Relaxed point defects in ZnCuGaSe3 (I-42d)

Each is one defect in a periodic cell, named by the atoms that it adds and removes. Nearby atoms may have rearranged, and its site needn't be the most stable one. Unless it was free, the lattice is the bulk crystal's, which may come from another functional.

One Se vacancy (Cu16Ga16Se47Zn16, charge +2), relaxed in r2SCAN:
95
Lattice="0 11.2573 0 11.2573 5.6287 0 2.8143 -2.8143 -16.7455" pbc="T T T"
Zn 11.182 5.6 -16.728
Zn 14.047 14.019 -16.743
Se 7.04 4.196 -15.377
Se 12.633 4.178 -15.355
Se 9.852 1.407 -15.319
Se 4.216 7.039 -15.312
Se 9.823 7.021 -15.294
Se 7.068 9.828 -15.312
Se 12.677 9.851 -15.277
Cu 8.524 11.215 -13.988
Ga 11.25 2.8 -13.907
Cu 2.84 5.648 -13.936
Cu 8.4 5.593 -13.943
Ga 5.638 8.422 -13.926
Ga 11.233 8.418 -13.918
Cu 2.45 -0.343 -13.62
Ga 6.061 3.204 -13.478
Se 7.113 1.313 -12.575
Se 9.818 4.226 -12.554
Se 4.235 9.871 -12.57
Se 12.711 12.661 -12.554
Se 4.195 4.273 -12.49
Se 7.074 7.034 -12.547
Se 12.712 7.071 -12.526
Se 9.823 9.839 -12.544
Cu 8.388 2.831 -11.199
Ga 11.252 5.639 -11.156
Cu 8.444 8.439 -11.159
Cu 2.813 8.49 -11.2
Ga 11.258 11.269 -11.171
Cu 2.838 2.833 -11.117
Ga 5.619 5.722 -11.087
Ga 5.614 11.26 -11.113
Se 4.216 1.414 -9.771
Se 7.036 4.25 -9.79
Se 12.676 4.236 -9.804
Se 9.838 7.04 -9.788
Se 4.182 7.103 -9.765
Se 7.055 9.853 -9.794
Se 12.678 9.876 -9.793
Se 9.829 12.685 -9.819
Zn 11.257 8.461 -8.366
Zn 8.448 11.28 -8.372
Zn 11.254 14.08 -8.382
Zn 2.803 -0.003 -8.349
Zn 5.633 2.838 -8.343
Zn 8.45 5.639 -8.345
Zn 2.808 5.651 -8.349
Zn 5.63 8.479 -8.335
Se 1.404 1.408 -6.947
Se 4.216 4.247 -6.94
Se 9.855 4.228 -6.944
Se 1.396 7.042 -6.943
Se 7.032 7.036 -6.941
Se 4.216 9.878 -6.924
Se 9.84 9.868 -6.95
Se 7.037 12.66 -6.944
Ga 2.824 2.809 -5.58
Cu 5.632 5.634 -5.584
Cu 11.261 5.632 -5.591
Ga 2.818 8.439 -5.571
Ga 8.44 8.448 -5.57
Cu 5.636 11.265 -5.574
Cu 11.252 11.26 -5.599
Ga 8.452 14.067 -5.576
Se 4.224 1.372 -4.191
Se 1.41 4.26 -4.218
Se 7.056 4.268 -4.212
Se 4.217 6.992 -4.197
Se 9.839 6.986 -4.208
Se 1.425 9.901 -4.209
Se 7.034 9.887 -4.191
Se 9.853 12.618 -4.199
Ga 5.668 2.814 -2.879
Ga 11.255 8.448 -2.905
Ga 11.262 14.091 -2.883
Cu 2.806 5.616 -2.842
Cu 8.447 5.624 -2.805
Ga 5.621 8.438 -2.847
Cu 8.455 11.248 -2.802
Cu 2.829 11.258 -2.797
Se 1.324 1.355 -1.472
Se 4.226 4.223 -1.472
Se 1.404 7.019 -1.461
Se 7.014 7.012 -1.453
Se 9.81 9.768 -1.45
Se 4.227 9.849 -1.43
Se 7.04 12.655 -1.443
Se 9.852 15.463 -1.45
Zn 3.124 2.414 -0.39
Zn 10.874 11.544 -0.352
Zn 5.666 5.577 -0.028
Zn 2.774 8.474 -0.023
Zn 5.664 11.232 -0.022
Zn 8.435 14.077 -0.013

One Se vacancy (Cu16Ga16Se47Zn16, charge -2), relaxed in r2SCAN:
95
Lattice="0 11.2573 0 11.2573 5.6287 0 2.8143 -2.8143 -16.7455" pbc="T T T"
Zn 5.726 -0.068 -16.685
Zn 2.844 2.793 -16.716
Zn 8.472 2.794 -16.716
Zn 11.284 5.612 -16.71
Zn 8.376 8.495 -16.641
Se 4.24 6.959 -15.4
Se 4.285 1.408 -15.306
Se 9.872 1.383 -15.304
Se 7.068 4.212 -15.337
Se 12.73 4.175 -15.311
Se 9.856 7.029 -15.309
Se 12.677 9.82 -15.314
Se 6.951 9.775 -15.202
Cu 2.631 0.225 -14.13
Cu 2.878 5.598 -14.01
Cu 8.364 11.274 -13.975
Ga 5.723 2.808 -13.874
Ga 11.269 2.81 -13.919
Cu 8.427 5.644 -13.939
Ga 11.241 8.45 -13.914
Ga 5.038 8.634 -13.495
Se 4.225 4.228 -12.555
Se 9.829 4.22 -12.563
Se 7.052 7.045 -12.592
Se 9.789 9.855 -12.567
Se 12.727 12.62 -12.606
Se 7.047 1.39 -12.522
Se 12.725 7.089 -12.514
Ga 5.069 -0.223 -11.573
Cu 8.433 2.797 -11.186
Ga 5.725 5.64 -11.231
Ga 11.271 5.627 -11.206
Cu 8.39 8.425 -11.162
Ga 11.25 11.245 -11.211
Cu 2.883 2.85 -11.111
Cu 2.676 8.255 -11.029
Se 6.974 9.909 -9.909
Se 7.068 4.222 -9.782
Se 12.729 4.263 -9.812
Se 4.285 7.045 -9.805
Se 9.869 7.046 -9.817
Se 12.68 9.883 -9.803
Se 9.867 12.664 -9.811
Se 4.24 1.49 -9.713
Zn 8.379 11.212 -8.476
Zn 2.869 0.097 -8.366
Zn 2.841 5.659 -8.398
Zn 8.458 5.651 -8.399
Zn 5.738 8.512 -8.42
Zn 11.269 8.462 -8.383
Zn 11.285 14.084 -8.405
Zn 5.63 2.852 -8.336
Se 9.861 4.232 -6.958
Se 4.234 9.857 -6.956
Se 9.837 9.876 -6.973
Se 7.066 12.652 -6.952
Se 1.397 1.412 -6.919
Se 4.216 4.281 -6.908
Se 1.434 7.046 -6.947
Se 7.065 7.037 -6.938
Ga 2.823 2.827 -5.561
Cu 11.256 5.615 -5.566
Cu 5.657 5.653 -5.563
Ga 2.851 8.456 -5.559
Ga 8.469 8.454 -5.566
Cu 5.643 11.259 -5.592
Cu 11.263 11.258 -5.61
Ga 8.459 14.056 -5.577
Se 4.236 1.375 -4.195
Se 7.051 4.243 -4.196
Se 1.405 4.259 -4.196
Se 4.249 7.011 -4.169
Se 9.86 7.003 -4.182
Se 1.423 9.88 -4.181
Se 7.057 9.891 -4.19
Se 9.864 12.619 -4.192
Ga 5.65 2.805 -2.808
Cu 2.848 5.597 -2.811
Cu 8.441 5.629 -2.808
Ga 11.281 8.433 -2.803
Ga 5.656 8.459 -2.796
Cu 2.834 11.258 -2.79
Cu 8.455 11.257 -2.78
Ga 11.276 14.052 -2.815
Se 1.411 6.976 -1.463
Se 9.848 15.469 -1.461
Se 1.42 1.401 -1.421
Se 4.251 4.217 -1.423
Se 7.055 7.022 -1.416
Se 9.869 9.845 -1.415
Se 4.254 9.863 -1.422
Se 7.024 12.635 -1.409
Zn 2.814 8.411 -0.031
Zn 0.059 11.161 -0.012
Zn 8.464 14.053 -0.002

One Se vacancy (Cu16Ga16Se47Zn16, charge +1, atomic moments summing to 0.7 μB), relaxed in r2SCAN:
95
Lattice="0 11.2573 0 11.2573 5.6287 0 2.8143 -2.8143 -16.7455" pbc="T T T"
Zn 11.166 5.606 -16.716
Zn 11.249 11.266 -16.74
Zn 14.049 14.018 -16.743
Se 6.958 4.142 -15.496
Se 12.635 4.178 -15.362
Se 9.85 1.413 -15.322
Se 4.213 7.038 -15.328
Se 9.785 6.977 -15.256
Se 7.071 9.819 -15.314
Se 12.674 9.848 -15.269
Cu 8.54 11.198 -13.988
Ga 11.262 2.79 -13.907
Cu 8.267 5.477 -13.934
Cu 2.855 5.643 -13.932
Ga 5.621 8.423 -13.931
Ga 11.239 8.385 -13.921
Cu 2.455 -0.36 -13.615
Ga 6.54 3.604 -13.105
Se 7.057 1.222 -12.624
Se 9.847 4.218 -12.551
Se 4.219 9.839 -12.552
Se 9.838 9.816 -12.553
Se 12.711 12.649 -12.558
Se 4.21 4.289 -12.506
Se 7.043 7.042 -12.537
Se 12.734 7.067 -12.523
Cu 8.278 2.832 -11.271
Ga 11.264 5.64 -11.163
Cu 8.44 8.435 -11.166
Cu 2.788 8.474 -11.187
Ga 11.249 11.263 -11.18
Cu 2.88 2.853 -11.137
Ga 5.532 5.727 -11.088
Ga 5.649 11.249 -11.142
Se 9.802 12.7 -9.859
Se 4.226 1.399 -9.786
Se 12.664 4.23 -9.791
Se 7.003 4.271 -9.765
Se 9.835 7.03 -9.793
Se 7.049 9.826 -9.777
Se 12.672 9.866 -9.803
Se 4.157 7.124 -9.721
Zn 2.815 0.001 -8.37
Zn 5.623 2.822 -8.352
Zn 2.783 5.638 -8.35
Zn 11.255 8.458 -8.386
Zn 8.453 11.277 -8.407
Zn 11.227 14.059 -8.399
Zn 8.445 5.635 -8.346
Zn 5.63 8.48 -8.314
Se 1.411 1.412 -6.963
Se 9.841 9.869 -6.962
Se 7.042 12.65 -6.956
Se 4.207 4.241 -6.944
Se 9.851 4.221 -6.949
Se 1.381 7.041 -6.939
Se 7.033 7.031 -6.924
Se 4.206 9.881 -6.913
Ga 2.82 2.809 -5.58
Cu 5.623 5.619 -5.578
Cu 11.266 5.632 -5.615
Ga 2.809 8.437 -5.567
Ga 8.447 8.454 -5.574
Cu 5.641 11.268 -5.577
Cu 11.244 11.252 -5.592
Ga 8.446 14.059 -5.585
Se 4.224 1.373 -4.197
Se 1.411 4.263 -4.212
Se 7.059 4.26 -4.212
Se 4.216 6.992 -4.194
Se 9.855 6.99 -4.221
Se 1.414 9.906 -4.212
Se 7.043 9.894 -4.197
Se 9.843 12.617 -4.202
Ga 5.668 2.806 -2.871
Ga 11.253 8.452 -2.898
Ga 11.252 14.09 -2.888
Cu 2.81 5.614 -2.827
Cu 8.466 5.621 -2.823
Ga 5.629 8.441 -2.848
Cu 8.458 11.248 -2.791
Cu 2.815 11.275 -2.804
Se 1.325 1.367 -1.467
Se 4.244 4.218 -1.478
Se 1.398 7.04 -1.479
Se 7.036 7.013 -1.476
Se 4.237 9.875 -1.463
Se 9.851 15.462 -1.451
Se 9.816 9.775 -1.436
Se 7.042 12.652 -1.43
Zn 3.132 2.427 -0.375
Zn 10.882 11.568 -0.35
Zn 5.667 5.616 -0.026
Zn 2.806 8.494 -0.037
Zn 5.667 11.215 -0.004

One Se vacancy (Cu16Ga16Se47Zn16, charge -1, atomic moments summing to 0.7 μB), relaxed in r2SCAN:
95
Lattice="0 11.2573 0 11.2573 5.6287 0 2.8143 -2.8143 -16.7455" pbc="T T T"
Zn 5.703 -0.045 -16.715
Zn 2.845 2.797 -16.725
Zn 8.44 2.823 -16.734
Zn 5.599 5.675 -16.698
Zn 2.889 8.381 -16.721
Zn 8.408 8.466 -16.702
Se 4.272 1.398 -15.3
Se 9.858 1.412 -15.326
Se 7.038 4.222 -15.318
Se 12.681 4.186 -15.332
Se 9.848 7.039 -15.313
Se 4.273 7.098 -15.255
Se 7.031 9.828 -15.26
Se 12.684 9.843 -15.32
Cu 2.53 0.279 -14.205
Cu 2.88 5.626 -14.014
Cu 8.425 5.643 -13.952
Cu 8.418 11.286 -13.964
Ga 5.69 2.802 -13.873
Ga 11.244 2.818 -13.923
Ga 11.245 8.461 -13.928
Ga 5.391 8.781 -13.548
Se 4.203 4.225 -12.559
Se 9.805 4.222 -12.561
Se 7.067 7.059 -12.575
Se 9.796 9.855 -12.564
Se 12.7 12.621 -12.607
Se 7.06 1.377 -12.531
Se 12.697 7.084 -12.514
Ga 5.385 10.907 -11.557
Cu 8.432 2.798 -11.172
Ga 5.692 5.637 -11.232
Ga 11.247 5.621 -11.196
Cu 8.437 8.419 -11.159
Ga 11.251 11.236 -11.196
Cu 2.881 2.821 -11.112
Cu 2.547 8.171 -10.921
Se 4.266 1.344 -9.86
Se 7.037 9.868 -9.857
Se 7.045 4.217 -9.796
Se 12.686 4.255 -9.793
Se 4.272 7.042 -9.808
Se 9.864 7.028 -9.792
Se 12.682 9.856 -9.799
Se 9.854 12.656 -9.808
Zn 2.878 0.062 -8.395
Zn 5.601 2.764 -8.424
Zn 2.834 5.646 -8.389
Zn 8.442 5.628 -8.383
Zn 11.272 8.442 -8.36
Zn 5.701 8.497 -8.4
Zn 8.411 11.236 -8.418
Zn 11.266 14.063 -8.384
Se 4.225 4.225 -6.96
Se 4.228 9.857 -6.954
Se 9.844 9.863 -6.952
Se 7.047 12.652 -6.953
Se 1.427 1.392 -6.934
Se 9.854 4.223 -6.949
Se 1.425 7.029 -6.941
Se 7.046 7.026 -6.938
Ga 2.826 2.822 -5.56
Cu 5.629 5.619 -5.582
Cu 11.261 5.622 -5.577
Ga 8.451 8.444 -5.561
Ga 2.833 8.452 -5.561
Cu 5.635 11.256 -5.585
Cu 11.258 11.255 -5.585
Ga 8.445 14.059 -5.568
Se 4.233 1.374 -4.189
Se 1.414 4.262 -4.189
Se 7.047 4.253 -4.191
Se 4.231 6.999 -4.188
Se 9.861 7.004 -4.185
Se 1.417 9.884 -4.186
Se 7.042 9.886 -4.186
Se 9.859 12.626 -4.185
Ga 5.641 2.814 -2.812
Cu 2.82 5.632 -2.794
Cu 8.453 5.628 -2.8
Ga 5.63 8.449 -2.809
Ga 11.28 8.437 -2.81
Cu 2.826 11.26 -2.794
Cu 8.446 11.259 -2.792
Ga 11.271 14.066 -2.811
Se 1.42 1.404 -1.419
Se 4.236 4.23 -1.432
Se 1.414 7.029 -1.418
Se 7.04 7.029 -1.431
Se 4.233 9.86 -1.421
Se 9.871 9.859 -1.428
Se 7.03 12.65 -1.421
Se 9.873 15.492 -1.433
Zn 8.445 8.452 0
Zn 8.457 14.075 -0.011

One Zn vacancy (Cu16Ga16Se48Zn15, charge -2), relaxed in r2SCAN:
95
Lattice="0 11.2573 0 11.2573 5.6287 0 2.8143 -2.8143 -16.7455" pbc="T T T"
Zn 8.394 2.884 -16.67
Zn 2.872 8.378 -16.669
Se 6.952 4.275 -15.38
Se 4.31 6.976 -15.385
Se 4.215 1.421 -15.318
Se 9.846 1.416 -15.323
Se 12.67 4.214 -15.328
Se 9.819 7.047 -15.326
Se 7.041 9.841 -15.323
Se 12.69 9.844 -15.326
Cu 2.824 -0.003 -13.972
Ga 5.697 2.848 -13.991
Cu 8.39 5.582 -14.01
Cu 2.867 5.682 -14.011
Ga 5.563 8.405 -13.999
Ga 11.26 8.439 -13.973
Cu 8.442 11.254 -13.971
Ga 11.26 2.815 -13.943
Se 7.078 1.4 -12.562
Se 4.192 4.213 -12.581
Se 9.804 4.226 -12.58
Se 7.066 7.045 -12.581
Se 12.703 7.037 -12.574
Se 9.817 9.842 -12.572
Se 4.186 9.851 -12.562
Se 12.712 12.658 -12.578
Ga 5.633 -0.005 -11.217
Cu 2.827 2.817 -11.187
Cu 8.449 2.813 -11.181
Ga 5.631 5.626 -11.239
Ga 11.26 5.619 -11.221
Cu 2.815 8.437 -11.18
Cu 8.438 8.432 -11.184
Ga 11.264 11.254 -11.219
Se 4.221 1.398 -9.804
Se 7.04 4.23 -9.815
Se 12.668 4.223 -9.804
Se 4.224 7.025 -9.81
Se 9.851 7.023 -9.812
Se 7.042 9.851 -9.805
Se 12.676 9.856 -9.81
Se 9.854 12.655 -9.807
Zn 2.814 0.002 -8.37
Zn 5.625 2.825 -8.38
Zn 2.816 5.637 -8.375
Zn 8.44 5.63 -8.381
Zn 5.625 8.443 -8.371
Zn 11.26 8.442 -8.382
Zn 8.441 11.259 -8.376
Zn 11.257 14.069 -8.362
Se 1.411 1.403 -6.936
Se 4.211 4.228 -6.935
Se 9.835 4.226 -6.94
Se 1.415 7.028 -6.934
Se 7.047 7.031 -6.939
Se 4.212 9.854 -6.937
Se 9.845 9.851 -6.946
Se 7.037 12.663 -6.946
Cu 5.624 5.638 -5.565
Cu 11.258 5.617 -5.567
Cu 11.255 11.25 -5.566
Cu 5.627 11.26 -5.567
Ga 2.813 2.814 -5.521
Ga 2.813 8.442 -5.513
Ga 8.441 8.447 -5.528
Ga 8.438 14.067 -5.529
Se 4.22 1.363 -4.165
Se 1.411 4.266 -4.165
Se 7.032 4.259 -4.177
Se 4.229 7.004 -4.168
Se 9.856 7 -4.178
Se 1.4 9.882 -4.169
Se 7.035 9.886 -4.182
Se 9.851 12.629 -4.184
Ga 5.621 2.821 -2.785
Cu 8.446 5.629 -2.778
Ga 11.27 8.438 -2.785
Cu 8.445 11.257 -2.791
Ga 11.301 14.006 -2.751
Cu 2.761 5.687 -2.741
Ga 5.588 8.505 -2.749
Cu 2.875 11.194 -2.742
Se 1.406 1.381 -1.426
Se 4.228 4.248 -1.422
Se 7.024 7.026 -1.43
Se 1.46 7.12 -1.358
Se 4.17 9.762 -1.355
Se 9.855 9.855 -1.422
Se 7.036 12.662 -1.423
Se 9.87 15.492 -1.43
Zn 0.065 5.671 -0.076
Zn 5.561 11.222 -0.082
Zn 2.808 2.821 0.001
Zn 8.42 8.444 -0.002
Zn 8.464 14.085 -0.004

One Ga vacancy (Cu16Ga15Se48Zn16, charge -3), loosely relaxed in r2SCAN:
95
Lattice="0 11.2573 0 11.2573 5.6287 0 2.8143 -2.8143 -16.7455" pbc="T T T"
Se 4.218 1.42 -15.319
Se 9.84 1.416 -15.311
Se 7.043 4.221 -15.331
Se 12.678 4.221 -15.307
Se 4.216 7.046 -15.33
Se 9.855 7.044 -15.325
Se 7.043 9.844 -15.324
Se 12.669 9.847 -15.326
Cu 2.816 5.633 -13.958
Cu 8.451 5.626 -13.962
Cu 8.442 11.253 -13.952
Cu 2.832 -0.001 -13.944
Ga 5.635 2.822 -13.932
Ga 11.265 2.812 -13.92
Ga 5.63 8.441 -13.93
Ga 11.268 8.441 -13.929
Se 7.071 1.408 -12.562
Se 4.2 4.233 -12.559
Se 9.825 4.228 -12.557
Se 7.072 7.027 -12.563
Se 12.701 7.029 -12.556
Se 9.821 9.847 -12.561
Se 4.194 9.844 -12.546
Se 12.705 12.663 -12.548
Ga 5.634 0.005 -11.161
Cu 2.823 2.817 -11.176
Cu 8.445 2.818 -11.169
Cu 8.444 8.437 -11.169
Ga 11.255 11.252 -11.16
Ga 11.277 5.61 -11.144
Ga 5.614 5.655 -11.143
Cu 2.817 8.441 -11.124
Se 4.219 1.414 -9.803
Se 7.042 4.225 -9.799
Se 12.675 4.233 -9.77
Se 4.215 7.026 -9.76
Se 9.847 7.033 -9.795
Se 12.673 9.841 -9.809
Se 7.051 9.852 -9.805
Se 9.844 12.668 -9.804
Zn 8.445 11.264 -8.362
Zn 2.933 -0.061 -8.284
Zn 5.619 2.821 -8.335
Zn 8.442 5.63 -8.337
Zn 2.69 5.69 -8.281
Zn 11.271 8.44 -8.336
Zn 5.557 8.56 -8.275
Zn 11.341 13.959 -8.277
Se 9.862 4.229 -6.953
Se 1.418 1.388 -6.939
Se 4.213 4.243 -6.941
Se 7.029 7.029 -6.947
Se 1.499 7.112 -6.858
Se 4.136 9.781 -6.866
Se 9.841 9.858 -6.936
Se 7.052 12.663 -6.932
Cu 5.586 11.201 -5.672
Cu 11.3 11.319 -5.674
Ga 2.816 2.814 -5.562
Ga 8.412 8.447 -5.553
Ga 8.484 14.07 -5.551
Cu 11.301 5.581 -5.507
Cu 5.582 5.68 -5.507
Se 4.163 7.078 -4.257
Se 1.465 9.811 -4.259
Se 4.222 1.346 -4.202
Se 1.41 4.282 -4.203
Se 7.041 4.256 -4.208
Se 9.848 7.002 -4.205
Se 7.02 9.885 -4.185
Se 9.869 12.626 -4.183
Ga 5.617 2.811 -2.865
Cu 2.888 5.678 -2.861
Ga 5.57 8.333 -2.914
Ga 11.275 8.445 -2.864
Cu 2.744 11.21 -2.86
Ga 11.315 14.186 -2.915
Cu 8.445 5.627 -2.809
Cu 8.444 11.253 -2.821
Se 1.394 7.042 -1.468
Se 4.235 9.846 -1.462
Se 1.403 1.402 -1.441
Se 4.227 4.226 -1.442
Se 7.049 7.035 -1.427
Se 9.873 9.859 -1.438
Se 7.018 12.655 -1.442
Se 9.839 15.479 -1.423
Zn 2.808 8.445 -0.065
Zn 2.81 2.82 -0.029
Zn 5.638 5.635 -0.036
Zn 11.241 5.633 -0.034
Zn 0.029 5.659 -0.039
Zn 8.455 8.441 -0.026
Zn 5.609 11.231 -0.038
Zn 8.427 14.078 -0.026

One Ga vacancy (Cu16Ga15Se48Zn16, charge -2, atomic moments summing to 0.8 μB), loosely relaxed in r2SCAN:
95
Lattice="0 11.2573 0 11.2573 5.6287 0 2.8143 -2.8143 -16.7455" pbc="T T T"
Se 4.217 1.42 -15.321
Se 9.843 1.416 -15.318
Se 7.047 4.22 -15.332
Se 12.678 4.222 -15.315
Se 4.211 7.048 -15.329
Se 9.849 7.047 -15.326
Se 7.044 9.846 -15.324
Se 12.671 9.845 -15.327
Cu 2.817 5.631 -13.955
Cu 8.451 5.627 -13.959
Cu 8.447 11.255 -13.953
Cu 2.83 -0.001 -13.944
Ga 5.636 2.822 -13.93
Ga 11.267 2.812 -13.921
Ga 5.631 8.442 -13.927
Ga 11.267 8.439 -13.926
Se 7.074 1.407 -12.564
Se 4.198 4.23 -12.558
Se 9.825 4.226 -12.559
Se 7.072 7.028 -12.562
Se 12.701 7.028 -12.555
Se 9.821 9.847 -12.562
Se 4.193 9.844 -12.548
Se 12.705 12.662 -12.549
Ga 5.633 0.007 -11.165
Cu 2.822 2.816 -11.173
Cu 8.445 2.818 -11.171
Cu 8.446 8.437 -11.17
Ga 11.255 11.251 -11.162
Ga 11.277 5.609 -11.148
Ga 5.613 5.655 -11.15
Cu 2.816 8.441 -11.127
Se 4.215 1.412 -9.8
Se 7.044 4.226 -9.801
Se 12.675 4.23 -9.771
Se 4.214 7.027 -9.762
Se 9.845 7.032 -9.794
Se 12.677 9.845 -9.804
Se 7.051 9.851 -9.809
Se 9.845 12.67 -9.805
Zn 5.62 2.822 -8.35
Zn 8.445 11.263 -8.376
Zn 2.94 -0.078 -8.293
Zn 8.439 5.631 -8.346
Zn 2.686 5.705 -8.286
Zn 11.27 8.443 -8.349
Zn 5.55 8.568 -8.294
Zn 11.344 13.955 -8.289
Se 9.861 4.226 -6.956
Se 7.025 7.036 -6.951
Se 1.427 1.386 -6.95
Se 4.204 4.243 -6.947
Se 4.144 9.776 -6.852
Se 9.842 9.859 -6.938
Se 7.045 12.659 -6.938
Se 1.49 7.116 -6.845
Cu 5.591 11.198 -5.663
Cu 11.295 11.32 -5.665
Ga 2.818 2.811 -5.569
Ga 8.427 8.437 -5.566
Ga 8.464 14.078 -5.57
Cu 11.3 5.587 -5.524
Cu 5.582 5.673 -5.523
Se 4.224 1.35 -4.2
Se 1.413 4.278 -4.206
Se 7.032 4.269 -4.197
Se 9.858 6.988 -4.193
Se 4.168 7.062 -4.239
Se 1.456 9.834 -4.234
Se 7.037 9.877 -4.192
Se 9.851 12.635 -4.193
Ga 5.617 2.808 -2.856
Ga 5.573 8.362 -2.9
Ga 11.28 8.448 -2.859
Ga 11.312 14.151 -2.9
Cu 8.445 5.627 -2.797
Cu 2.892 5.672 -2.846
Cu 2.744 11.217 -2.843
Cu 8.446 11.254 -2.816
Se 1.401 7.034 -1.459
Se 4.232 9.852 -1.453
Se 1.405 1.403 -1.441
Se 4.228 4.224 -1.44
Se 7.043 7.04 -1.44
Se 9.867 9.851 -1.443
Se 7.026 12.66 -1.445
Se 9.848 15.475 -1.437
Zn 2.811 2.821 -0.017
Zn 0.018 5.648 -0.034
Zn 5.642 5.636 -0.031
Zn 11.241 5.631 -0.03
Zn 2.807 8.448 -0.043
Zn 8.446 8.444 -0.019
Zn 5.614 11.246 -0.032
Zn 8.436 14.077 -0.02

One interstitial Se atom (Cu16Ga16Se49Zn16, charge -2), loosely relaxed in r2SCAN:
97
Lattice="0 11.2573 0 11.2573 5.6287 0 2.8143 -2.8143 -16.7455" pbc="T T T"
Zn 8.488 2.808 -16.715
Zn 5.608 5.612 -16.706
Zn 3.138 8.391 -16.699
Zn 13.984 8.489 -16.732
Zn 11.274 11.257 -16.743
Se 5.934 9.316 -16.042
Se 10.026 6.558 -15.524
Se 4.132 1.481 -15.28
Se 9.938 1.481 -15.281
Se 12.893 4.128 -15.322
Se 7.053 4.186 -15.306
Se 12.533 9.775 -15.289
Se 4.058 6.708 -15.171
Se 8.596 9.331 -14.666
Ga 10.788 8.492 -14.084
Cu 8.479 5.584 -13.951
Ga 5.515 8.353 -13.968
Cu 2.759 0.061 -13.871
Ga 5.62 2.822 -13.921
Ga 11.373 2.855 -13.918
Cu 2.626 5.415 -13.8
Cu 8.768 11.429 -13.641
Se 7.097 1.427 -12.558
Se 7.119 7.066 -12.58
Se 12.561 7.134 -12.633
Se 4.199 9.882 -12.551
Se 4.2 4.171 -12.477
Se 9.873 4.212 -12.536
Se 12.761 12.7 -12.47
Se 10.029 10.039 -12.112
Ga 5.652 0.011 -11.206
Cu 2.712 2.778 -11.177
Cu 8.49 2.819 -11.163
Ga 5.689 5.65 -11.221
Ga 11.299 5.685 -11.22
Cu 2.869 8.501 -11.129
Cu 8.481 8.476 -11.118
Ga 11.404 11.425 -10.899
Se 4.218 1.416 -9.821
Se 7.072 4.231 -9.8
Se 12.694 4.279 -9.79
Se 4.258 7.045 -9.803
Se 9.874 7.034 -9.771
Se 7.047 9.89 -9.786
Se 12.805 9.887 -9.654
Se 9.879 12.814 -9.645
Zn 2.846 0.029 -8.373
Zn 5.643 2.814 -8.405
Zn 8.455 5.646 -8.38
Zn 5.626 8.482 -8.392
Zn 11.286 8.468 -8.366
Zn 8.465 11.293 -8.381
Zn 2.936 5.668 -8.288
Zn 11.305 14.213 -8.279
Se 7.017 7.042 -6.98
Se 9.842 9.871 -6.956
Se 1.441 1.413 -6.93
Se 4.299 4.215 -6.909
Se 9.827 4.288 -6.882
Se 1.459 7.081 -6.946
Se 4.227 9.875 -6.933
Se 7.039 12.657 -6.945
Ga 2.848 2.827 -5.552
Cu 5.687 5.632 -5.562
Cu 11.303 5.647 -5.561
Ga 8.398 8.457 -5.607
Cu 5.633 11.273 -5.567
Cu 11.268 11.305 -5.643
Ga 8.44 14.06 -5.553
Ga 2.837 8.46 -5.529
Se 1.434 4.32 -4.273
Se 9.793 7.009 -4.282
Se 4.227 1.372 -4.174
Se 7.052 4.227 -4.18
Se 4.234 6.976 -4.211
Se 1.419 9.882 -4.171
Se 7.025 9.875 -4.199
Se 9.873 12.628 -4.213
Ga 11.181 8.517 -3.009
Ga 5.635 2.794 -2.787
Cu 8.547 5.531 -2.84
Cu 2.826 5.624 -2.801
Ga 5.649 8.384 -2.818
Cu 2.811 11.268 -2.78
Cu 8.445 11.266 -2.843
Ga 11.258 14.066 -2.801
Se 1.259 1.506 -1.67
Se 7.066 6.895 -1.531
Se 4.244 9.793 -1.462
Se 9.861 9.856 -1.5
Se 7.058 12.647 -1.466
Se 4.241 4.247 -1.424
Se 1.395 7 -1.437
Se 9.943 15.497 -1.389
Zn 8.678 8.165 -0.16
Zn 2.602 2.999 -0.113
Zn 5.823 11.024 -0.011
